Relaxed structures from a DFT study of SiN adsorbed on Ir(111)

They can include metastable forms and reference structures, such as a clean host or a free molecule. Learned potentials proposed many of the starting structures, and made any amorphous part.

A slab (Ir96NSi), relaxed in rev-vdW-DF2 with the first 64 atoms held:
98
Lattice="10.9144 0 0 -5.4572 9.4522 0 0 0 25" pbc="T T F"
Ir 1.364 0.788 6
Ir 4.093 0.788 6
Ir 6.822 0.788 6
Ir 9.55 0.788 6
Ir 0 3.151 6
Ir 2.729 3.151 6
Ir 5.457 3.151 6
Ir 8.186 3.151 6
Ir -1.364 5.514 6
Ir 1.364 5.514 6
Ir 4.093 5.514 6
Ir 6.822 5.514 6
Ir -2.729 7.877 6
Ir 0 7.877 6
Ir 2.729 7.877 6
Ir 5.457 7.877 6
Ir 0 0 8.228
Ir 2.729 0 8.228
Ir 5.457 0 8.228
Ir 8.186 0 8.228
Ir -1.364 2.363 8.228
Ir 1.364 2.363 8.228
Ir 4.093 2.363 8.228
Ir 6.822 2.363 8.228
Ir -2.729 4.726 8.228
Ir 0 4.726 8.228
Ir 2.729 4.726 8.228
Ir 5.457 4.726 8.228
Ir -4.093 7.089 8.228
Ir -1.364 7.089 8.228
Ir 1.364 7.089 8.228
Ir 4.093 7.089 8.228
Ir 0 1.575 10.456
Ir 2.729 1.575 10.456
Ir 5.457 1.575 10.456
Ir 8.186 1.575 10.456
Ir -1.364 3.938 10.456
Ir 1.364 3.938 10.456
Ir 4.093 3.938 10.456
Ir 6.822 3.938 10.456
Ir -2.729 6.301 10.456
Ir 0 6.301 10.456
Ir 2.729 6.301 10.456
Ir 5.457 6.301 10.456
Ir -4.093 8.665 10.456
Ir -1.364 8.665 10.456
Ir 1.364 8.665 10.456
Ir 4.093 8.665 10.456
Ir 1.364 0.788 12.684
Ir 4.093 0.788 12.684
Ir 6.822 0.788 12.684
Ir 9.55 0.788 12.684
Ir 0 3.151 12.684
Ir 2.729 3.151 12.684
Ir 5.457 3.151 12.684
Ir 8.186 3.151 12.684
Ir -1.364 5.514 12.684
Ir 1.364 5.514 12.684
Ir 4.093 5.514 12.684
Ir 6.822 5.514 12.684
Ir -2.729 7.877 12.684
Ir 0 7.877 12.684
Ir 2.729 7.877 12.684
Ir 5.457 7.877 12.684
Ir 0.005 0.002 14.9
Ir 8.188 0.002 14.896
Ir -1.358 2.387 14.922
Ir 1.369 2.36 14.905
Ir 4.098 2.355 14.893
Ir 6.829 2.363 14.903
Ir -2.715 4.729 14.896
Ir 0.003 4.723 14.893
Ir 2.733 4.727 14.896
Ir 5.465 4.727 14.895
Ir -4.079 7.088 14.902
Ir -1.36 7.081 14.897
Ir 1.358 7.082 14.906
Ir 4.097 7.093 14.899
Ir -2.723 9.441 14.901
Ir 0.002 9.438 14.907
Ir 0.006 1.579 17.081
Ir 2.747 1.565 17.083
Ir 5.473 1.566 17.082
Ir 8.206 1.583 17.078
Ir 1.43 3.906 17.081
Ir 4.11 3.931 17.078
Ir 6.788 3.913 17.08
Ir 2.752 6.299 17.077
Ir 5.462 6.297 17.075
Ir -4.105 8.673 17.079
Ir 1.4 8.665 17.08
Ir 4.103 8.667 17.077
Ir -1.343 3.899 17.188
Ir -2.803 6.314 17.179
Ir 0.101 6.296 17.174
Ir -1.353 8.701 17.162
N -1.358 5.474 18.414
Si -1.336 7.173 19.104

A slab (Ir96NSi), relaxed in rev-vdW-DF2 with the first 64 atoms held:
98
Lattice="10.9144 0 0 -5.4572 9.4522 0 0 0 25" pbc="T T F"
Ir 1.364 0.788 6
Ir 4.093 0.788 6
Ir 6.822 0.788 6
Ir 9.55 0.788 6
Ir 0 3.151 6
Ir 2.729 3.151 6
Ir 5.457 3.151 6
Ir 8.186 3.151 6
Ir -1.364 5.514 6
Ir 1.364 5.514 6
Ir 4.093 5.514 6
Ir 6.822 5.514 6
Ir -2.729 7.877 6
Ir 0 7.877 6
Ir 2.729 7.877 6
Ir 5.457 7.877 6
Ir 0 0 8.228
Ir 2.729 0 8.228
Ir 5.457 0 8.228
Ir 8.186 0 8.228
Ir -1.364 2.363 8.228
Ir 1.364 2.363 8.228
Ir 4.093 2.363 8.228
Ir 6.822 2.363 8.228
Ir -2.729 4.726 8.228
Ir 0 4.726 8.228
Ir 2.729 4.726 8.228
Ir 5.457 4.726 8.228
Ir -4.093 7.089 8.228
Ir -1.364 7.089 8.228
Ir 1.364 7.089 8.228
Ir 4.093 7.089 8.228
Ir 0 1.575 10.456
Ir 2.729 1.575 10.456
Ir 5.457 1.575 10.456
Ir 8.186 1.575 10.456
Ir -1.364 3.938 10.456
Ir 1.364 3.938 10.456
Ir 4.093 3.938 10.456
Ir 6.822 3.938 10.456
Ir -2.729 6.301 10.456
Ir 0 6.301 10.456
Ir 2.729 6.301 10.456
Ir 5.457 6.301 10.456
Ir -4.093 8.665 10.456
Ir -1.364 8.665 10.456
Ir 1.364 8.665 10.456
Ir 4.093 8.665 10.456
Ir 1.364 0.788 12.684
Ir 4.093 0.788 12.684
Ir 6.822 0.788 12.684
Ir 9.55 0.788 12.684
Ir 0 3.151 12.684
Ir 2.729 3.151 12.684
Ir 5.457 3.151 12.684
Ir 8.186 3.151 12.684
Ir -1.364 5.514 12.684
Ir 1.364 5.514 12.684
Ir 4.093 5.514 12.684
Ir 6.822 5.514 12.684
Ir -2.729 7.877 12.684
Ir 0 7.877 12.684
Ir 2.729 7.877 12.684
Ir 5.457 7.877 12.684
Ir 2.73 0 14.902
Ir 6.834 2.347 14.913
Ir 9.546 2.344 14.921
Ir 1.364 2.364 14.893
Ir 4.1 2.363 14.894
Ir -2.724 4.717 14.894
Ir 0.003 4.727 14.899
Ir 2.732 4.729 14.884
Ir 5.459 4.725 14.907
Ir -4.089 7.085 14.894
Ir -1.356 7.087 14.894
Ir 1.38 7.092 14.92
Ir 4.091 7.089 14.913
Ir 2.731 9.445 14.87
Ir 5.457 9.445 14.898
Ir 0.004 9.451 14.896
Ir 0.054 1.587 17.076
Ir 2.739 1.575 17.079
Ir 5.425 1.591 17.073
Ir -1.358 3.926 17.082
Ir 1.377 3.937 17.078
Ir 4.097 3.935 17.079
Ir 6.841 3.927 17.083
Ir -2.714 6.289 17.078
Ir -0.018 6.28 17.086
Ir 5.503 6.276 17.087
Ir -4.068 8.655 17.081
Ir -1.363 8.654 17.076
Ir 8.197 1.599 17.182
Ir 2.749 6.26 17.163
Ir 4.186 8.635 17.156
Ir 1.301 8.654 17.158
N 2.764 9.45 18.382
Si 2.676 7.755 19.13
